Relaxed structures from a DFT study of the Σ11 (995)/(-3 -3 13)[1-10] asymmetric tilt grain boundary in diamond-cubic Si

They can include metastable forms and reference structures, such as a clean host or a free molecule. Learned potentials proposed many of the starting structures, and made any amorphous part.

One form of the boundary (Si214), relaxed in r2SCAN:
214
Lattice="3.8497 0 0 -1.9248 26.3216 -0.0042 1.2767 9.9793 42.8501" pbc="T T T"
Si 2.893 5.124 0.203
Si 0.952 19.932 0.27
Si 2.892 9.672 0.467
Si 0.944 24.405 0.734
Si 0.973 8.396 0.962
Si 0.971 12.881 1.16
Si -0.984 23.118 1.175
Si 0.973 1.354 1.548
Si 2.897 11.643 1.754
Si -0.942 16.083 1.833
Si 0.974 26.404 2.011
Si 0.994 14.849 2.433
Si 2.874 4.56 2.484
Si 0.93 19.365 2.535
Si 0.939 3.275 2.935
Si -0.997 18.109 2.998
Si 0.994 7.829 3.25
Si -1.005 22.533 3.454
Si 2.922 6.558 3.756
Si 0.91 21.248 3.932
Si 2.915 11.088 4.078
Si 0.981 25.843 4.287
Si 0.987 9.798 4.547
Si -0.933 24.552 4.675
Si 1.043 14.289 4.755
Si 0.894 2.705 5.224
Si -1.02 17.544 5.248
Si 2.994 13.074 5.382
Si 2.792 1.421 5.72
Si 0.902 16.342 5.85
Si 2.962 6.004 6.053
Si 0.865 20.595 6.206
Si 1.04 4.703 6.495
Si -1.08 19.343 6.735
Si 1.027 9.261 6.845
Si -0.908 23.92 6.903
Si 1.049 22.629 7.309
Si 2.914 7.975 7.392
Si 3.234 12.617 7.738
Si 0.736 27.076 8.011
Si 1.281 11.257 8.112
Si 0.673 16.517 8.198
Si -1.259 25.727 8.386
Si 2.689 17.88 8.636
Si 1.075 4.041 8.75
Si 3.026 2.756 9.264
Si -0.184 14.515 9.281
Si 1.524 22.194 9.526
Si 2.786 7.272 9.681
Si 0.781 5.952 10.122
Si 1.316 10.476 10.32
Si 1.856 24.45 10.288
Si -0.401 21.16 10.392
Si 1.697 14.424 10.703
Si -0.577 18.836 10.746
Si 3.222 9.232 10.948
Si 3.49 2.7 11.596
Si -0.109 24.491 11.623
Si 1.581 12.324 11.739
Si 1.393 18.269 12.025
Si 3.836 5.027 12.213
Si -0.278 22.3 12.41
Si 1.541 15.949 12.583
Si -0.337 28.181 12.662
Si 3.499 11.923 13.009
Si 3.431 9.585 13.331
Si -0.258 25.963 13.395
Si 1.856 5.29 13.591
Si 1.635 21.816 13.615
Si -0.38 15.543 13.942
Si 1.529 19.522 14.057
Si 1.526 9.095 14.624
Si -0.218 29.488 14.587
Si 1.66 25.506 14.675
Si 3.458 13.344 14.824
Si -0.386 19.121 15.344
Si 1.649 6.844 15.38
Si 1.606 23.271 15.434
Si 1.696 29.079 15.849
Si -0.348 16.861 15.935
Si 1.538 12.843 16.072
Si 1.54 10.516 16.569
Si 1.684 26.858 16.585
Si 3.564 6.44 16.724
Si -0.319 22.838 16.697
Si 1.578 16.436 17.241
Si -0.35 20.547 17.239
Si 3.545 4.245 17.63
Si 3.475 10.099 17.89
Si -0.252 26.446 17.866
Si 1.568 14.202 17.981
Si 1.581 20.121 18.522
Si 3.527 7.85 18.626
Si -0.289 24.216 18.592
Si -0.306 30.131 18.919
Si 1.588 17.856 19.156
Si 3.496 13.778 19.256
Si -0.295 27.899 19.709
Si 3.49 11.489 19.817
Si 1.598 7.426 19.946
Si 1.634 23.793 19.865
Si 1.614 21.512 20.434
Si 3.515 17.449 20.461
Si 1.601 5.208 20.78
Si 1.625 27.47 21.01
Si 1.568 11.068 21.112
Si 3.51 15.198 21.137
Si -0.309 21.096 21.714
Si 1.633 25.226 21.739
Si 1.576 8.824 21.842
Si 1.6 31.086 22.071
Si 1.587 14.782 22.417
Si -0.314 18.845 22.39
Si 1.603 28.869 22.906
Si 1.567 12.501 22.987
Si -0.289 24.805 23.035
Si 3.496 8.395 23.143
Si -0.295 22.516 23.596
Si 1.613 18.438 23.695
Si 3.507 6.163 23.933
Si -0.326 28.444 24.225
Si 3.49 12.079 24.26
Si 1.62 16.174 24.33
Si 1.633 22.092 24.87
Si 3.453 9.849 24.986
Si -0.274 26.195 24.961
Si -0.344 32.049 25.221
Si 3.551 15.747 25.612
Si 1.623 19.858 25.611
Si -0.363 29.855 26.128
Si 3.521 13.456 26.155
Si 1.517 9.436 26.267
Si 1.661 25.778 26.283
Si 1.663 23.451 26.78
Si 3.549 19.433 26.917
Si 1.505 7.215 27.003
Si 1.595 13.023 27.418
Si 3.587 17.173 27.508
Si 1.552 29.45 27.472
Si -0.257 22.95 28.028
Si 1.541 10.789 28.177
Si 1.675 27.199 28.228
Si 3.419 6.806 28.265
Si 1.672 16.772 28.794
Si 3.581 20.751 28.91
Si 1.566 14.478 29.237
Si 1.345 31.004 29.26
Si 3.459 10.331 29.456
Si -0.23 26.71 29.521
Si -0.298 24.371 29.843
Si 3.538 8.113 30.19
Si 1.66 20.345 30.268
Si 3.479 13.994 30.441
Si -0.634 31.267 30.639
Si 1.809 18.025 30.827
Si 1.62 23.97 31.112
Si 3.31 11.803 31.228
Si -0.289 33.594 31.255
Si -0.021 27.062 31.904
Si 3.778 17.458 32.106
Si 1.504 21.871 32.148
Si 3.602 15.135 32.46
Si 1.885 25.818 32.532
Si 1.345 11.844 32.564
Si 2.42 30.342 32.73
Si 0.415 29.022 33.171
Si 1.677 14.1 33.326
Si 3.386 21.779 33.571
Si 0.175 33.538 33.588
Si 2.127 32.253 34.102
Si 0.512 18.415 34.216
Si 4.46 10.567 34.466
Si 2.528 19.777 34.654
Si 1.92 25.037 34.74
Si 2.465 9.218 34.84
Si -0.033 23.677 35.113
Si 2.152 13.665 35.543
Si 0.287 28.319 35.459
Si 4.109 12.375 35.949
Si 2.174 27.034 36.007
Si 4.281 16.951 36.117
Si 2.161 31.591 36.357
Si 2.336 15.699 36.646
Si 0.24 30.29 36.799
Si 2.299 19.952 37.001
Si 0.409 34.874 37.132
Si 0.207 23.22 37.469
Si 4.221 18.75 37.603
Si 2.307 33.589 37.628
Si 2.158 22.005 38.097
Si 4.134 11.742 38.177
Si 2.214 26.496 38.304
Si 2.22 10.452 38.564
Si 0.286 25.206 38.774
Si 2.291 15.046 38.92
Si 0.279 29.736 39.095
Si 4.206 13.761 39.398
Si 2.207 28.465 39.601
Si 4.198 18.185 39.854
Si 2.262 33.019 39.917
Si 2.271 16.929 40.316
Si 2.207 21.445 40.418
Si 0.327 31.734 40.368
Si 2.227 9.89 40.841
Si 4.143 20.212 41.018
Si 0.305 24.651 41.098
Si 2.228 34.94 41.303
Si 4.185 13.177 41.677
Si 2.23 23.414 41.691
Si 2.228 27.898 41.889
Si 2.257 11.89 42.118
Si 0.309 26.622 42.385
Si 2.249 16.362 42.582
Si 0.308 31.171 42.649

One form of the boundary (Si218), relaxed in r2SCAN:
218
Lattice="3.8497 0 0 -1.9248 26.3216 -0.0041 1.2134 6.6058 43.5387" pbc="T T T"
Si 2.887 5.097 0.149
Si 2.908 9.659 0.397
Si 0.965 19.965 0.366
Si 0.922 24.444 0.694
Si 0.987 8.357 0.86
Si 0.964 12.886 1.147
Si -1.011 23.18 1.164
Si 0.99 1.337 1.6
Si 2.89 11.646 1.681
Si -0.971 16.086 1.909
Si 0.989 26.388 2.049
Si 2.886 4.535 2.44
Si 0.956 14.825 2.485
Si 0.979 19.397 2.635
Si 0.955 3.276 2.965
Si 1.013 7.771 3.14
Si -0.932 18.119 3.086
Si -1.06 22.62 3.44
Si 2.948 6.511 3.714
Si 0.844 21.363 3.922
Si 2.889 11.099 3.975
Si 0.964 9.797 4.309
Si 1 25.828 4.336
Si 0.972 14.242 4.82
Si -0.918 24.558 4.772
Si 0.936 2.696 5.28
Si -0.886 17.55 5.345
Si 2.894 12.998 5.435
Si 2.839 1.413 5.737
Si 1.076 16.31 5.912
Si 3.006 5.874 6.014
Si 0.732 20.777 6.186
Si 0.971 9.103 6.496
Si 1.103 4.651 6.619
Si 2.605 19.494 6.615
Si -0.86 23.969 7.036
Si 2.888 7.92 7.101
Si 1.09 22.687 7.505
Si 2.898 12.19 7.741
Si 0.939 10.863 7.982
Si 0.855 27.161 8.042
Si 1.45 16.316 8.225
Si -1.154 25.816 8.482
Si 1.825 18.605 8.661
Si 1.339 4.169 8.978
Si 3.235 2.796 9.373
Si 2.635 8.1 9.433
Si -0.468 15.627 9.373
Si -0.585 13.354 9.817
Si 1.549 22.374 9.799
Si 0.793 9.442 9.868
Si -0.135 19.022 9.946
Si 1.755 6.116 10.474
Si 1.938 24.628 10.47
Si -0.358 21.264 10.59
Si 1.362 12.886 11.132
Si -0.32 17.054 11.25
Si 3.478 2.12 11.63
Si 1.307 10.623 11.848
Si -0.04 25.028 11.784
Si 3.648 6.132 11.883
Si -0.343 27.28 12.403
Si 1.589 16.597 12.512
Si -0.333 21.284 12.908
Si 3.639 4.066 12.964
Si 3.272 10.099 13.118
Si 1.494 14.285 13.064
Si -0.203 23.57 13.63
Si 3.451 7.77 13.688
Si 1.592 20.296 13.845
Si 1.697 3.791 14.26
Si -0.431 13.806 14.356
Si 1.568 17.994 14.399
Si -0.308 27.828 14.723
Si 3.373 11.522 15.029
Si 1.702 23.688 14.976
Si 1.532 7.43 15.055
Si -0.359 17.519 15.68
Si 1.639 21.514 15.834
Si 1.569 5.273 16.018
Si 1.614 27.388 16.005
Si 1.464 11.12 16.336
Si -0.401 15.221 16.276
Si 1.637 25.174 16.779
Si 1.531 8.846 16.968
Si -0.293 21.089 17.076
Si 3.493 4.801 17.278
Si 1.527 14.794 17.582
Si -0.326 18.826 17.647
Si 1.578 28.835 17.898
Si -0.295 24.754 18.075
Si 1.505 12.526 18.24
Si 3.459 8.414 18.284
Si 1.596 18.414 18.923
Si -0.314 22.546 18.899
Si 3.482 6.205 19.139
Si -0.345 28.419 19.214
Si 3.437 12.097 19.536
Si 1.561 16.153 19.531
Si -0.322 26.172 19.947
Si 3.457 9.824 20.181
Si 1.608 22.122 20.176
Si 1.556 5.771 20.425
Si 3.486 15.744 20.822
Si 1.602 19.853 20.8
Si 1.569 3.511 21.115
Si 1.6 25.744 21.242
Si 1.533 9.396 21.48
Si 3.461 13.482 21.453
Si -0.322 19.438 22.087
Si 1.606 23.525 22.06
Si 1.538 7.177 22.298
Si 1.57 29.41 22.425
Si 1.537 13.068 22.739
Si -0.348 17.176 22.718
Si 1.583 27.149 23.115
Si 1.531 10.798 23.363
Si -0.318 23.097 23.359
Si 3.461 6.749 23.593
Si 1.577 16.768 24.009
Si -0.298 20.824 24.003
Si 3.484 4.501 24.326
Si -0.343 26.715 24.401
Si 3.453 10.375 24.641
Si 1.543 14.507 24.617
Si 1.633 20.395 25.3
Si -0.32 24.507 25.256
Si 3.434 8.167 25.465
Si 1.561 4.086 25.642
Si 3.465 14.095 25.892
Si 1.611 18.126 25.958
Si -0.354 28.12 26.262
Si 3.432 11.832 26.464
Si 1.608 24.075 26.572
Si 1.501 7.746 26.761
Si 1.675 21.8 27.203
Si 3.539 17.7 27.264
Si 1.525 5.533 27.535
Si 1.57 27.648 27.522
Si 1.5 11.406 27.706
Si 3.497 15.402 27.859
Si -0.234 21.399 28.511
Si 1.607 25.491 28.485
Si 1.436 9.232 28.563
Si 3.447 5.093 28.816
Si 1.571 14.926 29.141
Si 3.569 19.115 29.183
Si 1.442 29.129 29.28
Si 1.547 12.625 29.695
Si 3.342 9.35 29.91
Si -0.313 25.15 29.852
Si -0.133 22.822 30.422
Si 1.645 18.636 30.476
Si 3.471 11.636 30.632
Si -0.501 28.855 30.576
Si 1.55 16.324 31.028
Si 3.482 5.641 31.137
Si 1.831 22.298 31.692
Si -0.509 26.788 31.656
Si 3.179 7.893 31.756
Si -0.339 30.8 31.91
Si 3.459 15.867 32.29
Si 1.777 20.034 32.407
Si 3.497 11.657 32.95
Si 1.201 8.292 33.069
Si 1.383 26.804 33.065
Si 3.274 13.899 33.594
Si 1.59 10.547 33.741
Si 3.724 19.567 33.723
Si 2.345 23.479 33.672
Si 0.504 24.821 34.107
Si 3.607 17.293 34.167
Si -0.097 30.125 34.167
Si 1.799 28.752 34.562
Si 1.313 14.315 34.879
Si 4.293 7.104 35.057
Si 1.689 16.605 35.315
Si 2.284 5.759 35.498
Si 2.199 22.057 35.557
Si 0.241 20.731 35.798
Si 2.049 10.234 36.034
Si 0.251 25.001 36.439
Si 3.999 8.952 36.504
Si 0.533 13.427 36.925
Si 2.036 28.27 36.921
Si 2.167 23.817 37.044
Si 2.407 12.143 37.354
Si 0.133 27.047 37.526
Si 2.063 16.611 37.628
Si 0.299 31.508 37.803
Si 0.245 19.923 38.105
Si 4.025 15.371 38.195
Si 2.203 30.225 38.26
Si 2.167 18.679 38.72
Si 4.057 8.363 38.768
Si 2.139 7.093 39.204
Si 2.175 23.124 39.23
Si 2.295 11.558 39.618
Si 0.25 21.822 39.565
Si 0.191 26.41 39.826
Si 4.198 10.301 40.1
Si 2.126 25.149 40.4
Si 4.071 14.802 40.453
Si 2.184 29.644 40.574
Si 2.16 13.524 40.904
Si 2.183 18.096 41.055
Si 0.253 28.385 41.1
Si 2.15 6.533 41.491
Si 4.109 16.835 41.631
Si 0.249 21.275 41.858
Si 2.148 31.584 41.939
Si 4.15 9.74 42.376
Si 2.174 20.035 42.393
Si 2.152 24.563 42.679
Si 2.217 8.477 42.846
Si 0.231 23.262 43.143
Si 2.174 12.956 43.174
Si 0.252 27.823 43.391

One form of the boundary (Si212), relaxed in r2SCAN:
212
Lattice="3.8497 0 -0.0001 -1.9248 26.3216 -0.0048 -1.3382 0.0084 42.4777" pbc="T T T"
Si 1.821 18.286 0.207
Si 2.03 6.767 0.262
Si 1.87 22.835 0.466
Si 1.974 11.245 0.729
Si -0.062 21.561 0.967
Si 0.063 9.958 1.168
Si -0.016 26.041 1.16
Si -0.035 14.516 1.553
Si 0.048 2.918 1.836
Si 1.894 24.804 1.753
Si 1.904 13.243 2.011
Si 1.96 1.685 2.439
Si 2.066 6.199 2.526
Si 1.808 17.723 2.489
Si -0.121 16.438 2.938
Si 0.147 4.944 2.996
Si -0.083 20.992 3.256
Si 0.103 9.375 3.445
Si 1.838 19.722 3.762
Si 2.051 8.086 3.912
Si 1.852 24.246 4.076
Si 1.915 12.687 4.289
Si -0.098 22.959 4.554
Si 0.016 11.393 4.673
Si 1.959 1.119 4.762
Si 0.238 4.37 5.246
Si -0.189 15.873 5.228
Si -1.92 26.224 5.388
Si 1.721 14.587 5.719
Si 2.178 3.166 5.858
Si 1.794 19.175 6.061
Si 2.165 7.428 6.178
Si -0.12 17.874 6.504
Si 0.288 6.176 6.721
Si 0.043 10.759 6.9
Si -0.239 22.427 6.853
Si 2.021 9.46 7.285
Si 1.659 21.145 7.402
Si -2.083 25.764 7.749
Si 1.574 13.919 8.01
Si -0.155 24.418 8.138
Si 2.583 3.343 8.193
Si -0.406 12.565 8.378
Si 0.586 4.706 8.611
Si -0.124 17.221 8.761
Si -0.388 1.348 9.286
Si 1.836 15.933 9.268
Si 2.352 9.026 9.516
Si 1.503 20.446 9.694
Si -0.489 19.129 10.134
Si 2.646 11.285 10.262
Si 0.422 8.002 10.383
Si -0.108 23.647 10.353
Si 1.636 1.268 10.728
Si 0.372 5.677 10.756
Si 1.813 22.41 10.982
Si 0.671 11.335 11.596
Si 2.242 15.891 11.606
Si -0.135 25.502 11.784
Si 2.269 5.099 12.019
Si -1.294 18.217 12.23
Si 0.488 9.147 12.391
Si 2.04 2.787 12.596
Si 0.337 15.044 12.663
Si -2.018 25.106 13.063
Si 0.439 12.811 13.354
Si -1.904 22.771 13.372
Si 2.392 8.644 13.584
Si 0.566 18.487 13.615
Si 0.136 2.388 13.97
Si 2.311 6.352 14.05
Si 2.352 12.339 14.624
Si 0.428 16.353 14.588
Si 0.069 22.286 14.673
Si 0.13 0.201 14.875
Si 0.368 5.946 15.339
Si 2.299 10.101 15.39
Si 0.282 20.037 15.414
Si -1.512 15.94 15.848
Si 0.248 3.7 15.97
Si 0.148 26.034 16.137
Si -1.514 13.696 16.522
Si 0.366 9.652 16.643
Si 0.179 23.71 16.625
Si -1.642 19.642 16.765
Si 0.34 7.367 17.23
Si 2.176 3.279 17.288
Si -1.636 17.434 17.63
Si 0.394 13.267 17.785
Si -1.724 23.308 17.955
Si 2.159 1.059 18.063
Si 2.258 6.933 18.518
Si 0.35 11.032 18.518
Si -1.649 21.063 18.679
Si 0.288 17.004 18.915
Si 2.214 4.684 19.214
Si 0.247 0.648 19.354
Si 0.308 14.735 19.601
Si 2.264 10.588 19.775
Si -1.66 24.683 19.904
Si 0.278 20.659 20.007
Si 2.25 8.32 20.42
Si 0.292 4.279 20.535
Si 0.266 18.429 20.773
Si -1.625 14.288 20.871
Si 0.278 24.278 21.211
Si 0.308 2.044 21.267
Si 2.211 12.034 21.607
Si 0.32 7.893 21.705
Si 0.294 22.044 21.943
Si -1.664 18.002 22.057
Si 0.308 5.663 22.471
Si 2.246 1.639 22.574
Si -1.678 15.734 22.703
Si 0.278 11.588 22.877
Si 0.339 25.674 23.124
Si -1.628 21.638 23.264
Si 0.298 9.319 23.563
Si 2.235 5.259 23.799
Si 0.236 15.291 23.96
Si -1.672 19.389 23.96
Si -1.573 25.263 24.415
Si 2.31 3.015 24.523
Si 0.192 13.055 24.692
Si 2.222 8.888 24.848
Si 0.246 18.955 25.247
Si -1.59 23.044 25.19
Si 2.229 6.681 25.713
Si 0.221 16.67 25.835
Si 0.407 2.612 25.853
Si 2.1 12.626 25.956
Si 0.438 0.289 26.341
Si 0.338 22.623 26.507
Si 2.099 10.382 26.63
Si 0.304 6.285 27.064
Si -1.713 16.222 27.088
Si 0.218 20.376 27.139
Si 0.456 26.122 27.603
Si 0.517 4.036 27.804
Si 0.158 9.969 27.889
Si -1.766 13.983 27.854
Si -1.725 19.971 28.428
Si 0.45 23.934 28.507
Si 0.02 7.835 28.863
Si -1.806 17.678 28.893
Si 2.49 3.552 29.106
Si 0.147 13.511 29.124
Si 2.604 1.216 29.415
Si 0.249 11.278 29.815
Si -1.454 23.536 29.881
Si 0.098 17.175 30.087
Si 1.88 8.105 30.247
Si -1.683 21.223 30.458
Si 0.721 0.821 30.693
Si -1.656 10.432 30.872
Si -0.085 14.987 30.881
Si -1.227 3.912 31.496
Si 0.214 20.646 31.721
Si -1.05 25.054 31.75
Si 0.694 2.675 32.124
Si 0.164 18.32 32.095
Si -2.06 15.037 32.216
Si 1.075 7.194 32.343
Si -0.917 5.876 32.784
Si -1.766 17.297 32.962
Si -1.25 10.39 33.209
Si 0.974 24.974 33.192
Si 0.71 9.102 33.716
Si 0 21.616 33.867
Si 0.992 13.757 34.1
Si 0.742 1.904 34.34
Si -1.997 22.979 34.285
Si -0.988 12.403 34.468
Si 2.669 0.558 34.729
Si -1.073 5.177 35.075
Si -1.435 16.863 35.193
Si 0.825 3.896 35.625
Si 0.543 15.563 35.578
Si 0.298 20.147 35.756
Si 0.706 8.448 35.974
Si -1.579 18.894 36.3
Si -1.208 7.147 36.416
Si -1.592 23.156 36.62
Si -1.135 11.735 36.758
Si 2.506 0.099 37.09
Si 0.775 10.449 37.249
Si 0.348 21.952 37.232
Si -1.373 25.204 37.716
Si 0.57 14.93 37.805
Si 0.684 3.364 37.924
Si -1.329 13.636 38.189
Si -1.266 2.077 38.402
Si -1.465 18.237 38.565
Si -1.252 6.601 38.715
Si 0.483 16.948 39.033
Si 0.669 5.33 39.222
Si 0.707 9.884 39.54
Si 0.439 21.378 39.481
Si -1.222 8.599 39.989
Si -1.48 20.124 39.952
Si -1.374 24.638 40.039
Si -1.318 13.079 40.466
Si 0.538 23.404 40.642
Si -1.308 1.519 40.724
Si 0.621 11.806 40.925
Si 0.602 0.282 41.317
Si 0.523 16.364 41.31
Si 0.648 4.762 41.51
Si -1.388 15.077 41.748
Si -1.284 3.487 42.012
Si -1.444 19.555 42.216
Si -1.235 8.036 42.27
